Relaxed surfaces of KBiSeMg2 (P21/c)

Miller indices refer to the conventional cell with roughly a = 8.3 Å, b = 9.2 Å, c = 8.0 Å, beta = 90.3°. A slab's termination, or an adsorbate's site, needn't be the most stable one. Unless it was free, the lattice is the bulk crystal's, which may come from another functional.

A (102) slab (12 Bi, 12 K, 24 Mg and 12 Se atoms), relaxed in r2SCAN+rVV10:
60
Lattice="9.1641 0 0 0 18.5793 0 0 0 24.7803" pbc="T T F"
Mg 7.958 7.692 8.09
Mg 5.788 16.982 8.09
Bi 1.081 9.284 8.346
Bi 3.501 18.574 8.346
K 1.427 2.849 8.51
Mg 3.506 7.963 8.482
K 3.155 12.139 8.51
Mg 1.076 17.252 8.482
Se 5.816 8.974 8.804
Se 7.93 18.264 8.804
K 5.846 2.481 8.864
Bi 8.035 5.062 8.905
K 7.9 11.771 8.864
Bi 5.712 14.352 8.905
Se 3.445 5.549 9.235
Se 1.137 14.839 9.235
Mg 1.088 6.569 9.949
Mg 3.494 15.858 9.949
Mg 5.804 6.41 10.072
Mg 7.943 15.7 10.072
Mg 3.505 0.353 11.238
Mg 1.077 9.642 11.238
Mg 7.952 0.204 11.428
Mg 5.795 9.494 11.428
Bi 1.134 1.77 11.9
Bi 3.448 11.06 11.9
Se 5.719 1.455 12.21
Se 8.027 10.745 12.21
K 7.995 4.31 12.417
K 3.413 4.407 12.364
K 5.751 13.6 12.417
K 1.169 13.697 12.364
Se 1.137 7.262 12.57
Se 3.445 16.552 12.57
Bi 5.716 6.947 12.88
Bi 8.03 16.237 12.88
Mg 3.369 8.513 13.352
Mg 1.213 17.803 13.352
Mg 8.087 8.365 13.542
Mg 5.66 17.654 13.542
Mg 1.221 2.307 14.708
Mg 3.361 11.597 14.708
Mg 5.67 2.149 14.831
Mg 8.076 11.438 14.831
Se 8.027 3.168 15.545
Se 5.72 12.458 15.545
Bi 3.453 3.655 15.875
K 1.264 6.236 15.916
Bi 1.13 12.945 15.875
K 3.318 15.526 15.916
Se 3.348 9.033 15.976
Se 1.234 18.322 15.976
Mg 8.088 0.755 16.299
K 6.009 5.868 16.271
Mg 5.658 10.044 16.299
K 7.737 15.158 16.271
Bi 8.084 8.723 16.434
Bi 5.663 18.013 16.434
Mg 3.376 1.025 16.69
Mg 1.206 10.315 16.69

A (12-1) slab (12 Bi, 12 K, 24 Mg and 12 Se atoms), relaxed in r2SCAN+rVV10:
60
Lattice="11.4112 0 0 0.6024 14.7643 0 0 0 24.9635" pbc="T T F"
Mg 4.034 5.896 8.186
Mg 6.861 2.124 8.285
Bi 6.625 4.915 8.417
Mg 1.334 9.652 8.404
Mg 10.146 13.288 8.517
Bi 3.886 8.647 8.594
Se 9.211 1.062 8.733
K 1.26 1.229 8.67
K 10.186 4.817 8.706
K 7.442 8.301 8.71
Bi 7.96 11.686 8.925
Se 1.005 12.135 8.907
K 4.455 12.074 8.882
Bi 4.625 0.666 9.039
Se 2.137 4.523 9.228
Se 10.875 8.158 9.218
Mg 4.454 3.347 9.996
Mg 1.731 7.014 10.083
Mg 7.596 14.272 10.104
Mg 10.285 10.588 10.166
Mg 9.577 1.484 11.311
Mg 6.835 5.219 11.303
Mg 4.107 8.717 11.529
Mg 1.45 12.371 11.549
Bi 0.704 0.411 12.01
Bi 9.381 4.206 12.053
Se 6.436 7.651 12.335
Se 3.771 11.273 12.326
K 7.224 11.139 12.425
K 4.188 0.237 12.539
K 1.463 3.807 12.465
K 9.948 7.569 12.499
Se 7.641 0.103 12.637
Se 4.975 3.726 12.628
Bi 2.031 7.17 12.91
Bi 10.707 10.966 12.954
Mg 7.304 2.659 13.435
Mg 10.563 13.769 13.415
Mg 4.576 6.157 13.66
Mg 1.835 9.892 13.652
Mg 1.126 0.788 14.798
Mg 9.681 4.362 14.881
Mg 4.417 11.869 14.859
Mg 6.957 8.029 14.968
Se 0.536 3.218 15.745
Se 9.274 6.853 15.735
Bi 6.786 10.71 15.924
Bi 4.054 14.455 16.038
Se 11.009 14.006 16.057
K 7.558 14.067 16.082
Se 2.2 10.315 16.231
K 3.969 3.075 16.254
K 1.225 6.559 16.258
K 10.151 10.147 16.293
Bi 7.525 2.729 16.37
Mg 1.868 12.852 16.447
Bi 4.786 6.462 16.547
Mg 10.077 1.724 16.56
Mg 4.55 9.252 16.678
Mg 7.377 5.48 16.778

A (100) slab (8 Bi, 8 K, 16 Mg and 8 Se atoms), relaxed in r2SCAN+rVV10:
40
Lattice="7.9189 0 0 0 9.1641 0 0 0 32.0462" pbc="T T F"
K 2.151 1.432 8.201
K 6.111 3.15 8.201
Bi 4.556 5.679 9.683
Bi 0.596 8.067 9.683
Se 4.555 1.23 10.271
Se 0.595 3.352 10.271
Mg 7.269 5.711 10.65
Mg 3.309 8.035 10.65
Mg 7.179 1.081 10.983
Mg 3.22 3.501 10.983
Mg 4.668 5.752 12.659
Mg 0.709 7.995 12.659
Mg 4.501 1.124 12.968
Mg 0.542 3.458 12.968
Se 7.257 5.788 13.39
Se 3.297 7.958 13.39
Bi 7.227 1.043 13.881
Bi 3.267 3.539 13.881
K 1.763 5.916 15.838
K 5.722 7.83 15.838
K 1.934 1.334 16.208
K 5.894 3.248 16.208
Bi 4.39 5.625 18.166
Bi 0.43 8.121 18.166
Se 4.359 1.206 18.656
Se 0.4 3.376 18.656
Mg 7.115 5.706 19.078
Mg 3.156 8.04 19.078
Mg 6.948 1.17 19.387
Mg 2.988 3.412 19.387
Mg 4.437 5.663 21.063
Mg 0.478 8.083 21.063
Mg 4.347 1.129 21.396
Mg 0.388 3.453 21.396
Se 7.062 5.812 21.775
Se 3.102 7.934 21.775
Bi 7.06 1.097 22.363
Bi 3.101 3.485 22.363
K 1.546 6.014 23.845
K 5.506 7.732 23.845

A (101) slab (8 Bi, 8 K, 16 Mg and 8 Se atoms), relaxed in r2SCAN+rVV10:
40
Lattice="9.1641 0 0 0 11.5917 0 0 0 26.6706" pbc="T T F"
K 6.133 3.88 7.923
Bi 3.531 1.605 8.011
Mg 5.742 11.476 8.223
Mg 1.118 0.36 8.518
Se 7.914 1.272 8.553
Bi 5.706 9.172 9.757
Se 1.165 9.815 9.924
K 3.135 6.981 10.187
Mg 3.512 11.001 10.313
Mg 7.95 10.83 10.453
Mg 3.482 2.759 10.659
K 8.057 6.917 10.71
Mg 7.947 2.556 10.901
Bi 1.059 4.249 10.887
Se 5.759 4.061 11.234
Se 3.414 0.852 12.605
Bi 8.008 0.563 13
Mg 1.158 2.262 13.069
Mg 5.658 2.156 13.194
K 1.208 9.717 13.293
K 5.79 9.53 13.377
Mg 1.075 5.501 13.476
Mg 5.74 5.394 13.602
Bi 3.426 7.093 13.67
Se 7.996 6.804 14.065
Se 1.177 3.595 15.437
Bi 5.641 3.407 15.784
Mg 3.365 5.1 15.769
K 3.475 0.739 15.961
Mg 8.064 4.897 16.011
Mg 3.368 8.418 16.217
Mg 8.094 8.247 16.357
K 7.717 0.675 16.483
Se 5.747 9.433 16.746
Bi 1.124 10.076 16.914
Se 3.332 6.384 18.118
Mg 5.7 7.297 18.152
Mg 1.16 7.772 18.448
K 1.551 3.777 18.748
Bi 8.113 6.051 18.66
